Relaxed structures: GaAs0.375Sb0.625/In0.4375Al0.25Ga0.3125As0.4375Sb0.5625 on GaSb(001)

Each layer is strained to the substrate's lattice, and an alloy is one quasirandom cell.

A superlattice of the two layers (Al7As20Ga30In11Sb28), relaxed in r2SCAN:
96
Lattice="8.6394 0 0 0 8.6394 0 0 0 35.581" pbc="T T T"
Ga 0.153 8.541 0.748
Ga 4.209 4.332 0.844
Ga 0.12 4.427 0.81
Ga 4.184 8.637 0.812
Sb 6.482 4.337 2.212
As 2.162 8.616 2.247
Sb 6.49 8.637 2.155
As 2.166 4.354 2.258
Ga 2.152 2.166 3.585
Ga 2.235 6.486 3.596
Ga 6.501 2.153 3.684
Ga 6.388 6.501 3.683
As 0.019 2.161 4.99
As 4.309 2.16 4.952
As 4.297 6.49 5.01
Sb 0.007 6.489 5.069
Ga 4.306 0.021 6.313
Ga 4.309 4.309 6.313
Ga 0.006 0.138 6.435
Ga 0.004 4.192 6.431
Sb 2.192 0.045 7.888
Sb 6.44 0.043 7.9
Sb 2.189 4.279 7.894
Sb 6.443 4.279 7.907
Ga 2.159 6.487 9.336
Ga 6.474 6.484 9.388
Ga 2.263 2.155 9.455
Ga 6.347 2.156 9.498
Sb 0.015 2.146 10.894
As 4.275 2.153 10.893
Sb 0.029 6.492 10.9
Sb 4.285 6.485 10.882
Ga 4.225 0.111 12.317
Ga 4.217 4.207 12.29
Ga 0.106 4.308 12.398
Ga 0.093 0.01 12.454
As 2.201 4.28 13.746
As 2.215 0.036 13.783
Sb 6.421 0.033 13.835
Sb 6.441 4.282 13.755
Ga 2.269 6.462 15.031
Ga 2.19 2.175 15.17
Ga 6.315 6.44 15.24
Ga 6.442 2.197 15.359
As 0.049 2.181 16.523
Sb 0.042 6.466 16.464
As 4.218 6.373 16.581
As 4.257 2.247 16.656
Al 4.178 4.34 18.048
In 0.061 0.078 18.077
In 0.132 4.25 18.138
In 4.264 8.595 18.059
Sb 6.373 4.396 19.563
As 2.286 4.328 19.676
Sb 6.49 8.523 19.739
Sb 2.161 8.633 19.875
Al 2.217 2.334 21.15
Al 2.099 6.302 21.201
In 6.415 2.204 21.251
Ga 6.551 6.382 21.286
As 0.038 6.285 22.619
Sb 0.114 2.298 22.733
Sb 4.301 6.415 22.754
Sb 4.193 2.206 22.894
In 0.081 8.485 24.095
Ga 0.046 4.425 24.291
Ga 4.252 8.593 24.25
Ga 4.291 4.354 24.417
As 6.518 4.369 25.596
Sb 6.43 8.607 25.687
As 2.135 4.371 25.773
Sb 2.217 8.593 25.889
Al 2.094 2.312 27.205
In 6.558 2.304 27.205
Ga 2.179 6.339 27.292
In 6.449 6.345 27.317
As 0.117 6.419 28.644
As 0.117 2.231 28.661
Sb 4.236 2.31 28.803
As 4.19 6.299 28.764
In 0.074 8.63 30.074
In 4.275 8.504 30.208
In 0.117 4.345 30.259
Al 4.177 4.455 30.394
Sb 6.433 4.45 31.822
Sb 6.542 8.499 31.823
As 2.205 4.386 31.901
Sb 2.122 8.628 31.943
Al 2.165 2.304 33.252
In 6.481 2.155 33.379
Al 2.064 6.386 33.386
Ga 6.62 6.465 33.512
Sb 0.141 2.196 34.938
Sb 4.185 2.18 34.927
As 0.08 6.45 34.905
Sb 4.297 6.472 34.876
